Relaxed point defects in Rb2AgVSe4 (Fddd)

Each is one defect in a periodic cell, named by the atoms that it adds and removes. Nearby atoms may have rearranged, and its site needn't be the most stable one. Unless it was free, the lattice is the bulk crystal's, which may come from another functional.

One Ag vacancy (Ag7Rb16Se32V8), relaxed in r2SCAN+rVV10:
63
Lattice="11.9454 0 0 11.9454 13.6352 0 0 -6.8176 11.8345" pbc="T T T"
Rb 11.285 4.983 1.362
Rb 5.181 5.085 1.358
Rb 20.203 11.959 1.358
Rb 14.1 12.061 1.362
Se 5.003 0.309 1.601
Se 11.035 0.453 1.646
Se 14.349 2.955 1.646
Se 8.435 3.1 1.601
Se 7.967 7.149 1.594
Se 13.943 7.147 1.601
Se 11.441 9.897 1.601
Se 17.418 9.895 1.594
V 3.733 1.704 2.959
Ag 6.719 1.704 2.959
V 9.705 1.704 2.959
Ag 9.703 8.522 2.959
V 12.692 8.522 2.959
Ag 15.681 8.522 2.959
V 18.665 8.522 2.959
Se 8.435 0.309 4.316
Se 14.349 0.453 4.272
Se 11.035 2.955 4.272
Se 5.003 3.1 4.316
Se 11.441 7.147 4.316
Se 17.418 7.149 4.323
Se 13.943 9.897 4.316
Se 19.912 9.895 4.323
Rb 5.181 -1.676 4.559
Rb 11.285 -1.574 4.556
Rb 14.1 4.983 4.556
Rb 8.258 5.085 4.559
Rb 9.702 1.701 7.235
Rb 15.682 1.707 7.235
Rb 12.692 8.522 7.253
Rb 18.665 8.522 7.264
Se 3.982 -3.078 7.512
Se 9.963 -3.043 7.48
Se 6.484 -0.336 7.514
Se 12.467 -0.306 7.542
Se 12.917 3.715 7.542
Se 18.9 3.744 7.514
Se 15.421 6.452 7.48
Se 21.402 6.487 7.512
V 5.233 -1.704 8.876
Ag 8.225 -1.704 8.876
V 11.213 -1.704 8.876
Ag 14.197 -1.704 8.876
Ag 11.187 5.113 8.876
V 14.171 5.113 8.876
Ag 17.159 5.113 8.876
V 20.151 5.113 8.876
Se 6.484 -3.073 10.238
Se 12.467 -3.103 10.209
Se 15.927 -0.331 10.24
Se 9.457 3.74 10.24
Se 12.917 6.512 10.209
Se 18.9 6.482 10.238
Se 9.963 -0.366 10.271
Se 15.421 3.775 10.271
Rb 3.737 -5.116 10.517
Rb 9.702 -5.11 10.517
Rb 12.692 1.704 10.499
Rb 18.665 1.704 10.488
